Relaxed surfaces of LaCu2Sn2 (P4/nmm)

Miller indices refer to the conventional cell with roughly a = 4.4 Å, c = 10.3 Å. A slab's termination, or an adsorbate's site, needn't be the most stable one. Unless it was free, the lattice is the bulk crystal's, which may come from another functional.

A (112) slab (12 Cu, 6 La and 12 Sn atoms), relaxed in RPBE:
30
Lattice="6.4784 0 0 0 12.5711 0 0 0 22.5731" pbc="T T F"
Sn 0 10.98 7.762
Cu 0 4.865 8.28
Sn 1.735 2.847 8.395
Sn 4.743 2.847 8.395
Cu 1.895 9.27 8.478
Cu 4.583 9.27 8.478
La 3.239 12.208 8.558
La 3.239 6.212 8.761
Sn 0 7.418 8.841
Cu 0 0.771 9.041
Cu 3.239 3.313 10.745
Sn 3.239 9.424 10.696
La 0 10.567 11.233
Sn 1.567 1.278 11.287
Sn 4.912 1.278 11.287
La 0 4.559 11.34
Cu 1.318 7.563 11.287
Cu 5.161 7.563 11.287
Cu 3.239 11.813 11.828
Sn 3.239 5.702 11.877
Cu 0 1.784 13.532
Sn 0 7.708 13.732
La 3.239 8.914 13.812
La 3.239 2.919 14.015
Cu 1.895 5.856 14.095
Cu 4.583 5.856 14.095
Sn 1.735 12.28 14.178
Sn 4.743 12.28 14.178
Cu 0 10.261 14.293
Sn 0 4.146 14.811

A (112) slab with H added as an adsorbate (12 Cu, 1 H, 6 La and 12 Sn atoms), relaxed in RPBE with the first 18 atoms held:
31
Lattice="6.4784 0 0 0 12.5711 0 0 0 22.5731" pbc="T T F"
Sn 0 10.98 6.512
Cu 0 4.865 7.03
Sn 1.735 2.847 7.145
Sn 4.743 2.847 7.145
Cu 1.895 9.27 7.228
Cu 4.583 9.27 7.228
La 3.239 12.208 7.308
La 3.239 6.212 7.511
Sn 0 7.418 7.591
Cu 0 0.771 7.791
Sn 3.239 9.424 9.446
Cu 3.239 3.313 9.495
Sn 1.567 1.278 10.037
Sn 4.912 1.278 10.037
Cu 1.318 7.563 10.037
Cu 5.161 7.563 10.037
La 0 10.567 9.983
La 0 4.559 10.09
Sn 3.239 5.674 10.616
Cu 3.239 11.815 10.567
Cu -0.001 1.801 12.289
Sn 6.477 7.717 12.451
La 3.239 8.931 12.611
La 3.238 2.906 12.727
Cu 1.946 5.919 12.948
Cu 4.53 5.919 12.95
Sn 1.733 12.29 12.921
Sn 4.744 12.291 12.921
Cu 6.477 10.266 13.027
Sn 6.477 4.201 13.49
H 3.238 6.705 13.757

A (112) slab with H added as an adsorbate (12 Cu, 1 H, 6 La and 12 Sn atoms), relaxed in RPBE with the first 18 atoms held:
31
Lattice="6.4784 0 0 0 12.5711 0 0 0 22.5731" pbc="T T F"
Sn 0 10.98 6.512
Cu 0 4.865 7.03
Sn 1.735 2.847 7.145
Sn 4.743 2.847 7.145
Cu 1.895 9.27 7.228
Cu 4.583 9.27 7.228
La 3.239 12.208 7.308
La 3.239 6.212 7.511
Sn 0 7.418 7.591
Cu 0 0.771 7.791
Sn 3.239 9.424 9.446
Cu 3.239 3.313 9.495
Sn 1.567 1.278 10.037
Sn 4.912 1.278 10.037
Cu 1.318 7.563 10.037
Cu 5.161 7.563 10.037
La 0 10.567 9.983
La 0 4.559 10.09
Sn 3.255 5.686 10.649
Cu 3.238 11.814 10.573
Cu 6.433 1.773 12.287
Sn 6.444 7.773 12.509
La 3.22 8.95 12.566
La 3.305 2.918 12.736
Cu 1.836 5.95 12.799
Cu 4.598 5.9 12.886
Sn 1.737 12.325 12.943
Sn 4.726 12.272 12.932
Cu 0.027 10.306 13.015
Sn 0.172 4.054 13.569
H 4.781 4.654 13.997

A (112) slab with H added as an adsorbate (12 Cu, 1 H, 6 La and 12 Sn atoms), relaxed in RPBE with the first 18 atoms held:
31
Lattice="6.4784 0 0 0 12.5711 0 0 0 22.5731" pbc="T T F"
Sn 0 10.98 6.512
Cu 0 4.865 7.03
Sn 1.735 2.847 7.145
Sn 4.743 2.847 7.145
Cu 1.895 9.27 7.228
Cu 4.583 9.27 7.228
La 3.239 12.208 7.308
La 3.239 6.212 7.511
Sn 0 7.418 7.591
Cu 0 0.771 7.791
Sn 3.239 9.424 9.446
Cu 3.239 3.313 9.495
Sn 1.567 1.278 10.037
Sn 4.912 1.278 10.037
Cu 1.318 7.563 10.037
Cu 5.161 7.563 10.037
La 0 10.567 9.983
La 0 4.559 10.09
Sn 3.239 5.703 10.587
Cu 3.239 11.82 10.575
Cu 0 1.77 12.271
Sn 0 7.8 12.522
La 3.239 8.977 12.569
La 3.239 2.922 12.663
Cu 1.882 5.952 12.759
Cu 4.596 5.952 12.759
Sn 1.743 12.323 12.939
Sn 4.735 12.323 12.939
Cu 0 10.335 13.03
Sn 0 4.19 13.432
H 0 3.971 15.173
